Relaxed structures: In0.5Ga0.5P/In0.375Al0.625As0.8125P0.1875 on GaAs(001)

Each layer is strained to the substrate's lattice, and an alloy is one quasirandom cell.

Bulk In0.375Al0.625As0.8125P0.1875, strained in its (001) plane (10 Al, 13 As, 6 In and 3 P atoms), relaxed in r2SCAN+rVV10:
32
Lattice="7.9917 0 0 0 7.9917 0 0 0 11.8189" pbc="T T T"
Al 4.003 4.014 0.645
In 0.001 0.019 0.698
Al 7.985 3.98 0.682
Al 3.997 7.968 0.654
As 2.011 3.915 2.074
As 5.981 3.912 2.076
As 2.124 0.076 2.188
As 5.87 0.075 2.188
Al 2.037 2.025 3.634
Al 5.954 2.029 3.63
In 2.072 5.961 3.685
In 5.922 5.954 3.676
As 7.987 1.989 4.997
As 4 2.105 5.115
As 7.987 6.008 5.191
P 4.002 5.899 5.3
In 4.03 0.006 6.699
In 0 3.953 6.717
Al 4.001 4.004 6.663
In 7.95 0.045 6.754
As 2.126 3.997 8.215
As 5.87 3.995 8.22
As 2.013 7.991 8.329
P 5.97 7.991 8.331
Al 2.039 2.029 9.646
Al 5.952 1.983 9.609
Al 2.07 5.963 9.69
Al 5.923 6.006 9.652
As 7.982 2.102 10.961
As 7.983 5.896 10.999
As 4.005 1.99 11.08
P 4.005 5.995 11.107

A superlattice of the two layers (15 Al, 20 As, 12 Ga, 21 In and 28 P atoms), relaxed in r2SCAN:
96
Lattice="7.9917 0 0 0 7.9917 0 0 0 34.7284" pbc="T T T"
Ga 4.007 4.016 0.624
Ga 7.972 3.973 0.629
Ga 4.012 7.968 0.618
In 7.972 0.048 0.669
P 1.997 3.973 1.896
P 2.121 0.023 2.009
P 5.985 4.054 1.973
P 5.868 7.916 2.086
Ga 5.952 5.949 3.42
In 2.055 2.039 3.507
In 5.946 2.027 3.5
In 2.027 5.956 3.458
P 7.869 5.99 4.8
P 4.11 5.882 4.921
P 0.003 1.99 4.951
P 4.003 2.107 5.096
Ga 4.041 4.046 6.421
In 7.955 4.036 6.405
In 4.033 7.942 6.417
In 7.945 7.94 6.409
P 2.106 4.109 7.774
P 5.891 4.004 7.893
P 1.991 7.876 7.891
P 5.991 0.002 8.009
In 2.031 2.031 9.242
Ga 2.035 5.955 9.236
Ga 5.964 5.964 9.248
Ga 5.954 2.037 9.263
P 0.002 5.882 10.495
P 7.883 2.114 10.613
P 4.001 5.993 10.604
P 4.101 1.992 10.724
Ga 4.026 4.035 11.964
Ga 7.95 4.043 11.969
Ga 4.04 7.944 11.993
In 7.958 7.952 11.953
P 2.003 4.013 13.208
P 5.976 4.117 13.336
P 2.094 7.977 13.313
P 5.908 7.863 13.443
In 2.032 2.033 14.765
In 5.965 2.026 14.774
In 2.025 5.959 14.818
Ga 5.956 5.954 14.845
P 0.005 2.085 16.249
P 7.895 5.899 16.222
P 3.995 2.006 16.344
P 4.083 5.972 16.331
Al 4.015 0.009 17.621
Al 4.01 3.977 17.65
Al 7.976 3.986 17.621
In 7.973 7.987 17.674
As 1.994 3.926 19.035
As 2.124 0.068 19.137
As 5.997 3.897 19.056
As 5.866 0.083 19.176
Al 2.028 2.025 20.582
Al 5.966 2.029 20.614
In 5.923 5.946 20.641
In 2.073 5.963 20.652
As 0.005 1.99 21.971
As 3.992 2.108 22.07
As 7.988 6.01 22.157
P 4.004 5.9 22.264
Al 4 4.005 23.622
In 4.028 0.012 23.656
In 7.954 0.047 23.721
In 0.004 3.957 23.686
As 2.131 3.999 25.179
As 5.867 3.995 25.179
P 5.969 0 25.288
As 2.017 7.991 25.293
Al 2.041 2.03 26.606
Al 5.952 1.982 26.566
Al 5.923 6.01 26.61
Al 2.072 5.964 26.651
As 7.982 2.11 27.913
As 4.007 1.986 28.036
As 7.984 5.892 27.956
P 4.006 6.005 28.067
Al 4.005 4.015 29.403
Al 3.995 7.974 29.444
In 0.007 0.024 29.458
Al 7.984 3.98 29.462
As 2.026 3.908 30.835
As 5.967 3.916 30.843
As 2.11 0.088 30.97
As 5.887 0.081 30.956
Al 2.044 2.04 32.42
Al 5.952 2.035 32.395
In 2.073 5.954 32.441
In 5.922 5.96 32.442
As 7.978 2.095 33.775
As 4.016 2.013 33.904
As 0.001 5.916 33.952
P 3.997 5.984 34.059
